Relaxed surfaces of NiSiCa (P4/nmm)

Miller indices refer to the conventional cell with roughly a = 4.0 Å, c = 6.8 Å. A slab's termination, or an adsorbate's site, needn't be the most stable one. Unless it was free, the lattice is the bulk crystal's, which may come from another functional.

A (001) slab (4 Ca, 4 Ni and 4 Si atoms), relaxed in r2SCAN:
12
Lattice="4.0764 0 0 0 4.0764 0 0 0 25.9582" pbc="T T F"
Ca 3.057 3.057 7.513
Si 1.019 1.019 8.546
Ni 3.057 1.019 9.661
Ni 1.019 3.057 9.661
Si 3.057 3.057 10.793
Ca 1.019 1.019 11.823
Ca 3.057 3.057 14.136
Si 1.019 1.019 15.165
Ni 3.057 1.019 16.297
Ni 1.019 3.057 16.297
Si 3.057 3.057 17.412
Ca 1.019 1.019 18.445

A (100) slab (8 Ca, 8 Ni and 8 Si atoms), relaxed in r2SCAN:
24
Lattice="4.0764 0 0 0 6.6321 0 0 0 29.2874" pbc="T T F"
Ca 1.019 1.975 7.332
Si 1.019 5.545 7.503
Ni 3.057 6.495 7.778
Ca 3.057 4.403 9.509
Ni 1.019 0.018 9.561
Si 3.057 1.208 9.554
Ni 3.057 0.003 11.548
Ca 1.019 2.168 11.622
Si 1.019 5.497 11.585
Si 3.057 1.114 13.628
Ca 3.057 4.491 13.625
Ni 1.019 6.622 13.607
Ni 3.057 0.01 15.68
Ca 1.019 2.141 15.662
Si 1.019 5.519 15.66
Si 3.057 1.135 17.702
Ca 3.057 4.464 17.666
Ni 1.019 6.629 17.739
Si 1.019 5.424 19.734
Ni 3.057 6.614 19.726
Ca 1.019 2.229 19.778
Ni 1.019 0.137 21.509
Si 3.057 1.087 21.784
Ca 3.057 4.657 21.955

A (111) slab (10 Ca, 10 Ni and 10 Si atoms), relaxed in r2SCAN:
30
Lattice="5.7649 0 0 2.8824 7.2314 0 0 0 27.3353" pbc="T T F"
Si 5.765 0.676 7.749
Ca 2.882 1.319 7.676
Ca 5.765 3.732 8.645
Ni 4.139 6.267 8.655
Ni 7.391 6.267 8.655
Si 2.882 4.468 9.237
Si 5.765 6.567 10.166
Ca 5.765 0.358 10.738
Ni 4.322 4.922 11.006
Ni 7.208 4.922 11.006
Ca 2.882 2.392 11.426
Si 5.765 3.334 11.891
Si 2.882 5.388 12.795
Ca 5.765 6.322 13.176
Ni 4.305 3.785 13.668
Ni 7.225 3.785 13.668
Ca 5.765 1.247 14.159
Si 2.882 2.182 14.541
Si 5.765 4.236 15.444
Ca 2.882 5.177 15.909
Ni 1.443 2.647 16.33
Ni 4.322 2.647 16.33
Ca 5.765 7.211 16.598
Si 5.765 1.002 17.169
Si 2.882 3.101 18.098
Ni 1.626 1.302 18.681
Ni 4.139 1.302 18.681
Ca 5.765 3.837 18.69
Si 5.765 6.893 19.587
Ca 2.882 6.25 19.659

A (103) slab (12 Ca, 12 Ni and 12 Si atoms), relaxed in r2SCAN:
36
Lattice="4.0764 0 0 0 13.9118 0 0 0 27.6985" pbc="T T F"
Si 3.057 13.475 7.48
Ca 1.019 11.194 7.576
Ni 1.019 13.734 8.385
Ni 3.057 12.382 9.503
Si 3.057 10.08 9.588
Ca 1.019 7.852 9.665
Ca 3.057 1.41 9.858
Ni 1.019 10.692 10.525
Si 1.019 13.022 10.49
Ca 1.019 4.468 11.395
Si 3.057 6.706 11.578
Ni 3.057 8.983 11.599
Ca 3.057 11.792 12.385
Ni 1.019 7.187 12.577
Si 1.019 9.499 12.56
Ca 1.019 0.89 13.147
Si 3.057 3.129 13.195
Ni 3.057 5.41 13.469
Ni 1.019 3.653 14.229
Si 1.019 5.934 14.504
Ca 3.057 8.174 14.552
Ni 3.057 1.877 15.121
Si 3.057 13.476 15.139
Ca 1.019 11.183 15.314
Ni 1.019 0.08 16.1
Si 1.019 2.357 16.121
Ca 3.057 4.595 16.304
Si 3.057 9.953 17.208
Ni 3.057 12.283 17.174
Ca 1.019 7.654 17.84
Ca 3.057 1.211 18.034
Si 1.019 12.895 18.11
Ni 1.019 10.594 18.196
Ni 3.057 9.241 19.313
Ca 3.057 11.781 20.122
Si 1.019 9.5 20.218

A (201) slab (12 Ca, 12 Ni and 12 Si atoms), relaxed in r2SCAN:
36
Lattice="4.0764 0 0 0 13.8764 0 0 0 26.0263" pbc="T T F"
Ca 1.019 4.55 7.349
Si 3.057 12.23 7.823
Ni 1.019 12.913 8.393
Ni 3.057 6.245 8.518
Ca 3.057 1.221 8.57
Si 1.019 7.217 8.596
Ca 1.019 10.307 9.182
Si 3.057 4.352 9.722
Ni 1.019 5.469 10.127
Ni 3.057 12.452 10.108
Si 1.019 13.605 10.486
Ca 3.057 7.584 10.823
Ca 1.019 2.778 11.383
Si 3.057 10.754 11.725
Ni 1.019 11.815 11.929
Ni 3.057 4.857 12
Si 1.019 5.904 12.406
Ca 3.057 13.817 12.714
Ca 1.019 9.145 13.313
Si 3.057 3.182 13.621
Ni 1.019 4.229 14.026
Ni 3.057 11.148 14.098
Si 1.019 12.208 14.301
Ca 3.057 6.308 14.643
Ca 1.019 1.503 15.204
Si 3.057 9.358 15.541
Ni 3.057 3.617 15.899
Ni 1.019 10.511 15.918
Si 1.019 4.734 16.304
Ca 3.057 12.656 16.844
Si 3.057 1.87 17.43
Ni 1.019 2.842 17.509
Ca 1.019 7.865 17.456
Ni 3.057 10.05 17.634
Si 1.019 10.733 18.204
Ca 3.057 4.536 18.678

A (113) slab (12 Ca, 12 Ni and 12 Si atoms), relaxed in r2SCAN:
36
Lattice="5.7649 0 0 2.8824 10.8977 0 0 0 25.4536" pbc="T T F"
Ca 5.765 1.745 7.64
Si 2.882 2.087 8.427
Si 2.882 5.786 8.541
Ni 1.615 3.924 8.664
Ni 4.15 3.924 8.664
Ca 5.765 6.313 8.8
Ca 5.765 10.172 9.277
Ni 1.448 1.706 10.191
Ni 4.317 1.706 10.191
Si 5.765 3.54 10.202
Si 2.882 10.83 10.163
Ca 2.882 7.911 10.837
Ca 2.882 4.181 11.089
Si 5.765 8.528 11.763
Ni 4.321 10.348 11.906
Ni 7.208 10.348 11.906
Si 2.882 1.246 11.95
Ca 5.765 5.656 12.657
Ca 5.765 1.878 12.797
Si 2.882 6.287 13.503
Ni 4.326 8.084 13.547
Ni 7.204 8.084 13.547
Si 2.882 9.903 13.691
Ca 2.882 3.353 14.365
Ca 5.765 10.521 14.617
Si 5.765 3.994 15.251
Ni 4.317 5.828 15.263
Ni 7.212 5.828 15.263
Si 5.765 7.601 15.29
Ca 2.882 8.259 16.176
Ca 5.765 1.221 16.653
Ni 1.615 3.61 16.789
Ni 4.15 3.61 16.789
Si 2.882 1.748 16.913
Si 2.882 5.446 17.027
Ca 5.765 5.789 17.813

A (102) slab (10 Ca, 10 Ni and 10 Si atoms), relaxed in r2SCAN:
30
Lattice="4.0764 0 0 0 10.5096 0 0 0 28.3521" pbc="T T F"
Si 3.057 0.772 7.543
Ca 1.019 9.053 8.044
Ni 1.019 1.198 8.38
Ca 3.057 3.052 9.5
Ni 3.057 0.119 9.739
Si 3.057 8.407 10.279
Si 1.019 0.934 10.592
Ca 1.019 6.222 10.615
Ni 1.019 9.172 11.036
Ni 3.057 7.583 12.425
Ca 3.057 0.022 12.688
Si 3.057 5.327 12.674
Ca 1.019 3.11 12.93
Si 1.019 8.314 13.239
Ni 1.019 6.019 13.583
Ni 3.057 4.397 14.77
Si 3.057 2.102 15.113
Ca 3.057 7.306 15.422
Si 1.019 5.09 15.678
Ca 1.019 10.394 15.664
Ni 1.019 2.833 15.927
Ni 3.057 1.244 17.316
Ca 3.057 4.194 17.737
Si 3.057 9.483 17.76
Si 1.019 2.01 18.073
Ni 1.019 10.297 18.613
Ca 1.019 7.364 18.852
Ni 3.057 9.219 19.972
Ca 3.057 1.363 20.308
Si 1.019 9.644 20.809

A (112) slab (10 Ca, 10 Ni and 10 Si atoms), relaxed in r2SCAN:
30
Lattice="5.7649 0 0 0 8.7874 0 0 0 24.412" pbc="T T F"
Ca 2.882 4.647 7.548
Si 0 8.717 7.719
Ca 2.882 0.572 7.935
Ni 1.279 6.93 8.197
Ni 4.486 6.93 8.197
Si 0 5.112 8.39
Ca 0 2.394 9.596
Si 2.882 6.821 9.786
Ni 1.493 4.96 10.113
Ni 4.271 4.96 10.113
Si 2.882 3.12 10.293
Ca 0 7.587 10.53
Ca 2.882 0.556 11.805
Si 0 4.862 11.876
Ni 1.477 3.114 12.206
Ni 4.288 3.114 12.206
Si 0 1.366 12.536
Ca 2.882 5.673 12.607
Ca 0 7.429 13.882
Si 2.882 3.109 14.119
Ni 1.493 1.268 14.299
Ni 4.271 1.268 14.299
Si 2.882 8.195 14.626
Ca 0 3.834 14.816
Si 0 1.117 16.022
Ni 1.279 8.086 16.215
Ni 4.486 8.086 16.215
Ca 2.882 5.656 16.477
Si 0 6.299 16.693
Ca 2.882 1.582 16.864

A (203) slab (14 Ca, 14 Ni and 14 Si atoms), relaxed in r2SCAN:
42
Lattice="4.0764 0 0 0 18.0414 0 0 0 27.0442" pbc="T T F"
Si 3.057 1.767 7.604
Ni 1.019 2.295 8.391
Ca 1.019 17.661 8.351
Si 3.057 9.753 9.218
Ca 3.057 4.233 9.296
Ca 1.019 7.555 9.756
Ni 3.057 1.363 9.864
Ni 1.019 10.219 10.045
Si 1.019 2.262 10.618
Si 3.057 17.259 10.615
Ca 3.057 12.031 11.083
Ni 1.019 0.064 11.331
Ca 1.019 15.176 11.271
Ni 3.057 9.129 11.438
Si 3.057 6.917 12.013
Si 1.019 9.954 12.254
Ca 1.019 4.753 12.572
Ca 3.057 1.615 12.843
Ni 1.019 7.725 12.808
Ni 3.057 16.702 12.842
Si 3.057 14.473 13.432
Si 1.019 17.546 13.613
Ni 3.057 6.252 14.236
Ca 1.019 12.362 14.201
Ni 1.019 15.317 14.202
Ca 3.057 9.224 14.472
Si 3.057 4.023 14.79
Si 1.019 7.061 15.031
Ni 1.019 4.849 15.606
Ni 3.057 13.913 15.713
Ca 3.057 16.843 15.773
Ca 1.019 1.947 15.961
Si 3.057 11.715 16.427
Si 1.019 14.76 16.429
Ni 3.057 3.759 16.999
Ni 1.019 12.615 17.18
Ca 3.057 6.423 17.288
Ca 1.019 9.744 17.748
Si 1.019 4.224 17.826
Ni 3.057 11.682 18.653
Ca 3.057 14.358 18.693
Si 1.019 12.211 19.44

A (103) slab (12 Ca, 12 Ni and 12 Si atoms), relaxed in r2SCAN:
36
Lattice="4.0764 0 0 0 13.9118 0 0 0 25.7552" pbc="T T F"
Ni 3.057 1.936 7.742
Ca 1.019 11.387 7.657
Si 3.057 13.624 7.668
Ca 3.057 4.868 8.01
Ni 1.019 0.382 8.44
Si 1.019 2.686 8.386
Ca 1.019 7.936 9.514
Si 3.057 10.183 9.591
Ni 3.057 12.461 9.593
Ca 3.057 1.473 10.377
Si 1.019 13.071 10.469
Ni 1.019 10.721 10.555
Ca 1.019 4.464 11.286
Si 3.057 6.705 11.432
Ni 3.057 8.989 11.556
Ni 1.019 7.24 12.427
Ca 3.057 11.804 12.415
Si 1.019 9.54 12.564
Si 3.057 3.106 13.191
Ca 1.019 0.842 13.34
Ni 3.057 5.407 13.328
Ni 1.019 3.658 14.2
Si 1.019 5.942 14.323
Ca 3.057 8.183 14.469
Ni 3.057 1.925 15.201
Si 3.057 13.488 15.286
Ca 1.019 11.174 15.378
Ni 1.019 0.186 16.162
Si 1.019 2.463 16.164
Ca 3.057 4.711 16.241
Ni 3.057 12.265 17.316
Si 3.057 9.961 17.369
Ca 1.019 7.779 17.745
Ni 1.019 10.711 18.013
Ca 3.057 1.26 18.098
Si 1.019 12.934 18.087

A (101) slab (10 Ca, 10 Ni and 10 Si atoms), relaxed in r2SCAN with the first 14 atoms held:
30
Lattice="4.0764 0 0 0 7.7847 0 0 0 31.7752" pbc="T T F"
Si 3.057 3.085 12.126
Ni 1.019 4.049 12.719
Ca 1.019 1.148 13.328
Ca 3.057 5.883 13.847
Ni 3.057 2.982 14.456
Si 1.019 3.946 15.048
Si 3.057 0.95 15.599
Ni 1.019 1.915 16.192
Ca 1.019 6.798 16.801
Ca 3.057 3.749 17.32
Ni 3.057 0.847 17.929
Si 1.019 1.812 18.521
Si 3.057 6.6 19.072
Ni 1.019 7.565 19.665
Ni 3.057 7.468 7.97
Si 1.019 0.54 8.299
Si 3.057 5.446 8.812
Ni 1.019 6.284 9.278
Ca 1.019 3.34 9.607
Ca 3.057 0.358 10.53
Ni 3.057 5.12 11.051
Si 1.019 6.086 11.582
Ca 1.019 4.627 20.191
Ca 3.057 1.595 20.854
Ni 3.057 6.437 21.391
Si 1.019 7.472 22.008
Si 3.057 4.345 22.563
Ni 1.019 5.364 22.795
Ca 1.019 2.564 23.853
Ca 3.057 6.817 24.255
